Relaxed point defects in NaLiAl3SbTe4 (Pm)

Each is one defect in a periodic cell, named by the atoms that it adds and removes. Nearby atoms may have rearranged, and its site needn't be the most stable one. Unless it was free, the lattice is the bulk crystal's, which may come from another functional.

Al in place of one Li atom (Al49Li15Na16Sb16Te64, charge +2), relaxed in r2SCAN+rVV10:
160
Lattice="0.0334 8.5048 -14.296 0.0334 -8.5048 -14.296 -19.962 0 -0.058" pbc="T T T"
Te -16.89 0 -28.583
Te -9.36 0 -28.574
Al -16.963 0.001 -25.997
Al -9.416 0 -25.906
Na -0.869 0 -25.637
Te -6.833 -0.001 -25.113
Te -10.666 -2.148 -25.008
Te -10.666 2.147 -25.008
Te -3.025 -2.074 -24.938
Sb -14.518 0 -24.903
Te -3.025 2.074 -24.938
Al -10.649 -2.12 -22.286
Al -2.9 -2.134 -22.331
Li -6.637 -0.001 -22.325
Al -10.65 2.12 -22.287
Al -2.9 2.133 -22.331
Al -14.43 0 -22.224
Na -18.952 -2.129 -22.118
Na -18.952 2.129 -22.118
Te -1.445 0 -21.62
Te -9.285 0 -21.539
Te -16.883 -4.25 -21.436
Sb -13.118 -2.127 -21.35
Te -16.885 0 -21.434
Sb -13.118 2.128 -21.35
Te -16.884 4.25 -21.436
Te -5.297 -2.132 -21.346
Te -5.297 2.131 -21.346
Al -16.972 -4.254 -18.845
Li -9.373 -4.263 -18.789
Al -16.975 0 -18.839
Li -9.361 0 -18.783
Al -16.972 4.254 -18.845
Li -9.373 4.263 -18.79
Al -13.221 -2.122 -18.661
Al -5.366 -2.123 -18.717
Al -13.221 2.122 -18.661
Al -5.366 2.123 -18.717
Na -0.889 -4.258 -18.499
Na -0.889 0 -18.499
Na -0.889 4.258 -18.499
Te -18.406 -2.128 -18.074
Te -18.406 2.129 -18.074
Te -6.748 -4.249 -17.948
Te -6.74 0 -17.94
Te -6.748 4.248 -17.948
Te -10.731 -6.401 -17.784
Te -2.968 -6.383 -17.786
Sb -14.539 -4.247 -17.768
Te -10.743 -2.129 -17.839
Te -2.959 -2.131 -17.792
Sb -14.543 0 -17.771
Te -10.743 2.129 -17.839
Te -2.959 2.131 -17.792
Sb -14.539 4.248 -17.768
Te -10.731 6.401 -17.784
Te -2.968 6.383 -17.786
Al -2.904 -6.375 -15.195
Al -10.742 -6.276 -15.188
Li -6.67 -4.235 -15.222
Al -10.7 -2.099 -15.225
Al -2.905 -2.124 -15.195
Li -6.683 0 -15.204
Al -10.7 2.099 -15.226
Al -2.905 2.124 -15.195
Li -6.67 4.234 -15.222
Al -10.742 6.276 -15.188
Al -2.904 6.375 -15.195
Al -14.475 -4.218 -15.096
Al -14.459 0 -15.092
Al -14.475 4.218 -15.096
Na -19.003 -6.375 -14.983
Na -18.995 -2.123 -14.978
Na -18.995 2.123 -14.978
Na -19.003 6.375 -14.983
Te -1.472 -4.256 -14.43
Te -9.328 -4.224 -14.391
Te -9.342 0 -14.379
Te -1.466 0 -14.436
Te -9.328 4.224 -14.391
Te -1.472 4.256 -14.431
Te -16.924 -4.255 -14.28
Te -16.915 0 -14.282
Te -16.923 4.255 -14.28
Sb -13.183 -6.369 -14.21
Te -5.334 -6.376 -14.22
Sb -13.14 -2.119 -14.195
Te -5.31 -2.124 -14.204
Sb -13.14 2.119 -14.195
Te -5.31 2.123 -14.204
Sb -13.182 6.37 -14.21
Te -5.334 6.375 -14.22
Al -16.976 -4.254 -11.692
Li -9.333 -4.172 -11.691
Al -16.992 0 -11.692
Li -9.332 4.171 -11.691
Al -16.976 4.255 -11.692
Al -13.286 -6.389 -11.557
Al -5.422 -6.269 -11.625
Al -5.365 -2.095 -11.584
Li -9.39 0 -11.642
Al -5.364 2.094 -11.585
Al -5.422 6.267 -11.625
Al -13.286 6.39 -11.557
Al -13.239 -2.111 -11.524
Al -13.239 2.111 -11.524
Na -0.93 -4.281 -11.34
Na -0.9 0 -11.341
Na -0.928 4.281 -11.34
Te -18.409 -6.379 -10.916
Te -18.41 -2.138 -10.916
Te -18.409 2.138 -10.916
Te -18.408 6.38 -10.916
Te -6.772 -4.205 -10.771
Te -6.759 0 -10.791
Te -6.771 4.204 -10.771
Te -10.767 -2.143 -10.67
Te -10.766 2.142 -10.67
Sb -14.527 -4.247 -10.611
Te -2.971 -2.133 -10.636
Sb -14.561 0 -10.609
Te -2.971 2.132 -10.636
Sb -14.526 4.248 -10.611
Al -10.717 -2.114 -8.055
Li -6.697 0 -8.053
Al -10.717 2.114 -8.055
Li -6.682 -4.24 -8.033
Al -2.92 -2.12 -8.036
Al -2.92 2.119 -8.036
Li -6.682 4.239 -8.033
Al -14.458 -4.239 -7.929
Al -14.466 0 -7.927
Al -14.458 4.24 -7.93
Na -18.987 -2.128 -7.826
Na -18.987 2.128 -7.826
Te -1.472 -4.257 -7.31
Te -1.469 0 -7.289
Te -1.472 4.257 -7.31
Te -9.35 -4.248 -7.246
Te -9.355 0 -7.23
Te -9.35 4.248 -7.245
Te -16.929 0 -7.141
Sb -13.152 -2.122 -7.021
Te -5.322 -2.115 -7.046
Sb -13.152 2.123 -7.021
Te -5.322 2.115 -7.046
Al -17.018 0 -4.554
Li -9.396 0 -4.502
Al -5.408 -2.129 -4.421
Al -5.407 2.129 -4.421
Al -13.256 -2.124 -4.345
Al -13.256 2.125 -4.345
Na -0.92 0 -4.197
Te -18.441 -2.127 -3.776
Te -18.441 2.128 -3.777
Te -6.787 0 -3.624
Sb -14.584 0 -3.474
Li -6.727 0 -0.896
Al -14.51 0 -0.814
Te -1.513 0 -0.131

One interstitial Na atom (Al48Li16Na17Sb16Te64, charge +1), relaxed in r2SCAN+rVV10:
161
Lattice="0.0334 8.5048 -14.296 0.0334 -8.5048 -14.296 -19.962 0 -0.058" pbc="T T T"
Te -16.869 0 -28.581
Al -16.942 0.001 -25.993
Li -9.345 0.001 -25.946
Na -0.831 0.001 -25.741
Te -6.699 0.001 -25.093
Te -10.724 -2.123 -24.987
Te -2.918 -2.119 -24.989
Te -10.724 2.125 -24.986
Te -2.918 2.119 -24.989
Sb -14.517 0.001 -24.913
Al -2.848 -2.178 -22.411
Al -10.672 -2.124 -22.376
Li -6.676 0.002 -22.352
Al -10.672 2.125 -22.375
Al -2.848 2.18 -22.411
Al -14.425 0 -22.238
Na -18.918 -2.146 -22.139
Na -18.918 2.147 -22.139
Te -1.409 0.001 -21.622
Te -9.323 0.001 -21.542
Te -16.88 -4.261 -21.432
Te -5.274 -2.173 -21.373
Te -16.892 0.001 -21.434
Te -5.274 2.176 -21.373
Te -16.88 4.263 -21.432
Sb -13.116 -2.124 -21.348
Sb -13.116 2.125 -21.349
Na -3.756 0.001 -19.792
Al -16.949 -4.262 -18.845
Li -9.436 -4.266 -18.829
Al -16.959 0 -18.847
Li -9.374 0.001 -18.812
Al -16.95 4.263 -18.846
Li -9.436 4.267 -18.829
Al -5.457 -2.282 -18.708
Al -13.215 -2.125 -18.675
Al -13.215 2.126 -18.676
Al -5.457 2.284 -18.708
Na -0.836 -4.284 -18.537
Na -0.837 4.284 -18.536
Na -0.792 0 -18.213
Te -18.399 -2.133 -18.079
Te -18.399 2.133 -18.079
Te -6.698 0.001 -18.007
Te -6.816 -4.348 -17.935
Te -6.816 4.35 -17.934
Te -10.748 -6.391 -17.827
Te -2.957 -6.375 -17.829
Sb -14.524 -4.251 -17.767
Te -3.002 -2.222 -17.826
Te -10.737 -2.123 -17.839
Sb -14.531 0.001 -17.772
Te -10.737 2.124 -17.838
Te -3.002 2.222 -17.826
Sb -14.524 4.252 -17.767
Te -10.748 6.392 -17.827
Te -2.957 6.376 -17.83
Al -10.688 -6.382 -15.213
Al -2.901 -6.382 -15.232
Li -6.697 -4.265 -15.184
Al -10.686 -2.126 -15.224
Al -2.914 -2.139 -15.203
Li -6.69 0 -15.247
Al -10.686 2.126 -15.223
Al -2.913 2.139 -15.203
Li -6.697 4.266 -15.184
Al -10.688 6.382 -15.213
Al -2.901 6.383 -15.232
Al -14.43 -4.253 -15.092
Al -14.439 0 -15.096
Al -14.43 4.253 -15.092
Na -18.947 -6.379 -14.995
Na -18.934 -2.145 -14.977
Na -18.935 2.146 -14.978
Na -18.947 6.379 -14.995
Te -1.436 0 -14.575
Te -1.449 -4.248 -14.498
Te -1.449 4.249 -14.498
Te -9.346 -4.252 -14.386
Te -9.331 0 -14.407
Te -9.346 4.252 -14.386
Te -16.893 -4.261 -14.285
Te -16.903 0.001 -14.293
Te -16.893 4.262 -14.286
Sb -13.134 -6.381 -14.196
Te -5.295 -6.387 -14.229
Sb -13.131 -2.123 -14.201
Te -5.311 -2.118 -14.236
Sb -13.131 2.124 -14.2
Te -5.31 2.119 -14.236
Sb -13.134 6.381 -14.196
Te -5.294 6.388 -14.229
Al -16.974 -4.252 -11.698
Li -9.388 -4.254 -11.654
Al -16.972 0.001 -11.705
Li -9.387 0 -11.672
Al -16.974 4.253 -11.698
Li -9.388 4.255 -11.653
Al -5.374 -6.38 -11.604
Al -5.371 -2.122 -11.6
Al -5.371 2.124 -11.6
Al -5.374 6.383 -11.604
Al -13.236 -6.378 -11.521
Al -13.232 -2.125 -11.526
Al -13.232 2.128 -11.526
Al -13.236 6.38 -11.521
Na -0.877 -4.246 -11.392
Na -0.887 0 -11.442
Na -0.876 4.247 -11.392
Te -18.425 -2.124 -10.952
Te -18.425 2.125 -10.952
Te -18.426 -6.378 -10.936
Te -18.425 6.38 -10.936
Te -6.738 -4.253 -10.827
Te -6.745 0.001 -10.825
Te -6.738 4.255 -10.828
Te -10.754 -2.124 -10.694
Te -2.956 -2.124 -10.684
Te -10.754 2.125 -10.694
Te -2.956 2.125 -10.684
Sb -14.548 -4.249 -10.619
Sb -14.547 0.002 -10.623
Sb -14.548 4.252 -10.619
Li -6.729 -4.217 -8.098
Al -10.701 -2.121 -8.081
Al -2.908 -2.108 -8.085
Li -6.705 0.001 -8.086
Al -10.701 2.122 -8.081
Al -2.908 2.109 -8.085
Li -6.729 4.22 -8.098
Al -14.449 -4.25 -7.944
Na -18.962 -2.112 -7.866
Al -14.449 0 -7.949
Na -18.961 2.116 -7.865
Al -14.449 4.251 -7.944
Te -9.359 -4.253 -7.252
Te -1.451 -4.235 -7.328
Te -9.348 0.001 -7.252
Te -1.459 0.001 -7.321
Te -1.452 4.237 -7.328
Te -9.359 4.254 -7.252
Sb -13.144 -2.125 -7.053
Te -5.314 -2.125 -7.093
Te -16.912 0.001 -7.145
Sb -13.143 2.125 -7.053
Te -5.314 2.127 -7.093
Al -16.989 0 -4.558
Al -5.39 -2.087 -4.469
Li -9.416 0 -4.523
Al -5.39 2.089 -4.47
Al -13.253 -2.122 -4.379
Al -13.253 2.123 -4.379
Na -0.906 0 -4.22
Te -18.434 -2.123 -3.788
Te -18.434 2.123 -3.788
Te -6.779 0.001 -3.662
Sb -14.568 0.001 -3.474
Li -6.727 0 -0.918
Al -14.473 0 -0.797
Te -1.474 0 -0.213
Te -9.371 0 -0.089

Li in place of one Al atom (Al47Li17Na16Sb16Te64, charge -2), relaxed in r2SCAN+rVV10:
160
Lattice="0.0334 8.5048 -14.296 0.0334 -8.5048 -14.296 -19.962 0 -0.058" pbc="T T T"
Te -16.9 0.001 -28.601
Li -17.195 0.002 -25.954
Li -9.385 0.001 -25.93
Na -0.76 0.001 -25.662
Te -6.741 0.001 -25.097
Te -10.737 -2.137 -24.962
Te -2.946 -2.108 -24.954
Te -10.737 2.14 -24.961
Te -2.946 2.109 -24.954
Sb -14.687 0.002 -24.922
Al -10.689 -2.124 -22.356
Al -2.889 -2.126 -22.357
Li -6.691 0.001 -22.353
Al -10.69 2.126 -22.355
Al -2.889 2.127 -22.357
Al -14.403 0.001 -22.302
Na -18.939 -2.132 -22.215
Na -18.939 2.134 -22.215
Te -1.455 0.001 -21.586
Te -9.338 0.001 -21.515
Te -16.888 -4.245 -21.41
Te -5.302 -2.125 -21.367
Te -16.877 0.001 -21.419
Te -5.302 2.127 -21.368
Te -16.888 4.247 -21.41
Sb -13.127 -2.118 -21.325
Sb -13.128 2.121 -21.324
Al -16.963 -4.256 -18.826
Li -9.392 -4.253 -18.785
Al -16.967 0.001 -18.848
Li -9.391 0.001 -18.785
Al -16.963 4.258 -18.826
Li -9.392 4.255 -18.785
Al -13.239 -2.131 -18.655
Al -5.372 -2.125 -18.74
Al -13.239 2.134 -18.654
Al -5.372 2.127 -18.741
Na -0.871 -4.251 -18.483
Na -0.873 0 -18.493
Na -0.871 4.252 -18.483
Te -18.408 -2.124 -18.061
Te -18.408 2.125 -18.06
Te -6.745 -4.248 -17.941
Te -6.744 0.001 -17.949
Te -6.745 4.249 -17.94
Te -10.756 -6.375 -17.81
Te -2.97 -6.375 -17.802
Te -10.757 -2.125 -17.811
Te -2.968 -2.124 -17.8
Te -10.757 2.126 -17.81
Te -2.968 2.126 -17.8
Te -10.756 6.376 -17.81
Te -2.97 6.377 -17.803
Sb -14.539 -4.259 -17.729
Sb -14.544 0.001 -17.747
Sb -14.539 4.261 -17.728
Al -10.733 -6.385 -15.186
Al -2.893 -6.388 -15.198
Li -6.698 -4.26 -15.194
Al -10.699 -2.127 -15.194
Al -2.91 -2.132 -15.199
Li -6.694 0.001 -15.205
Al -10.7 2.13 -15.194
Al -2.91 2.134 -15.2
Li -6.698 4.262 -15.194
Al -10.733 6.386 -15.186
Al -2.893 6.391 -15.198
Al -14.442 0.002 -15.072
Al -14.441 -4.279 -15.041
Na -18.954 -2.125 -14.963
Na -18.954 2.125 -14.962
Al -14.442 4.282 -15.04
Na -18.863 -6.378 -14.919
Na -18.863 6.381 -14.92
Te -1.46 -4.245 -14.464
Te -1.46 4.247 -14.465
Te -9.351 -4.258 -14.378
Te -9.34 0.001 -14.379
Te -1.472 0.001 -14.448
Te -9.351 4.26 -14.378
Te -16.898 0.001 -14.271
Sb -13.162 -6.418 -14.155
Te -5.3 -6.377 -14.203
Te -16.893 -4.196 -14.242
Sb -13.14 -2.129 -14.175
Te -5.317 -2.125 -14.209
Sb -13.14 2.133 -14.175
Te -5.317 2.127 -14.209
Te -16.894 4.199 -14.242
Sb -13.162 6.422 -14.155
Te -5.3 6.379 -14.203
Al -16.991 0.002 -11.673
Al -5.385 -6.384 -11.572
Al -17.076 -4.297 -11.642
Li -9.412 -4.253 -11.643
Al -5.404 -2.127 -11.579
Li -9.433 0.001 -11.646
Al -5.404 2.129 -11.579
Al -17.076 4.301 -11.642
Li -9.413 4.255 -11.642
Al -5.385 6.385 -11.571
Al -13.285 -6.471 -11.458
Al -13.276 -2.156 -11.496
Al -13.276 2.16 -11.496
Al -13.285 6.475 -11.459
Na -0.92 -4.218 -11.346
Na -0.888 0.001 -11.34
Na -0.92 4.219 -11.347
Te -18.646 -6.217 -10.944
Te -18.433 -2.08 -10.928
Te -18.433 2.084 -10.928
Te -18.646 6.22 -10.944
Te -6.771 -4.255 -10.798
Te -6.786 0.001 -10.808
Te -6.771 4.256 -10.798
Te -10.783 -2.129 -10.672
Te -10.783 2.131 -10.671
Sb -14.594 -4.288 -10.622
Te -3.004 -2.109 -10.632
Sb -14.551 0.002 -10.611
Te -3.004 2.11 -10.632
Sb -14.593 4.293 -10.622
Li -6.728 -4.255 -8.055
Al -10.728 -2.13 -8.059
Li -6.739 0.001 -8.06
Al -10.728 2.132 -8.059
Li -6.728 4.257 -8.055
Al -14.465 -4.269 -7.956
Al -2.942 -2.127 -8.032
Al -2.942 2.129 -8.032
Al -14.465 4.272 -7.957
Na -18.983 -2.141 -7.852
Al -14.475 0.001 -7.937
Na -18.982 2.144 -7.853
Te -1.507 -4.244 -7.272
Te -1.5 0.002 -7.287
Te -1.506 4.246 -7.272
Te -9.373 -4.247 -7.222
Te -9.384 0.001 -7.226
Te -9.374 4.249 -7.222
Te -5.356 -2.122 -7.06
Te -16.937 0.001 -7.116
Te -5.356 2.123 -7.06
Sb -13.173 -2.135 -7.048
Sb -13.174 2.137 -7.048
Al -16.993 0.001 -4.518
Li -9.431 0.001 -4.488
Al -13.266 -2.125 -4.373
Al -5.412 -2.125 -4.43
Al -13.266 2.126 -4.373
Al -5.412 2.126 -4.43
Na -0.905 0 -4.177
Te -18.454 -2.134 -3.781
Te -18.455 2.135 -3.781
Te -6.785 0 -3.639
Sb -14.556 0.001 -3.468
Li -6.728 0.001 -0.892
Al -14.588 0.002 -0.78
Te -1.48 0.001 -0.173
Te -9.383 0.001 -0.08
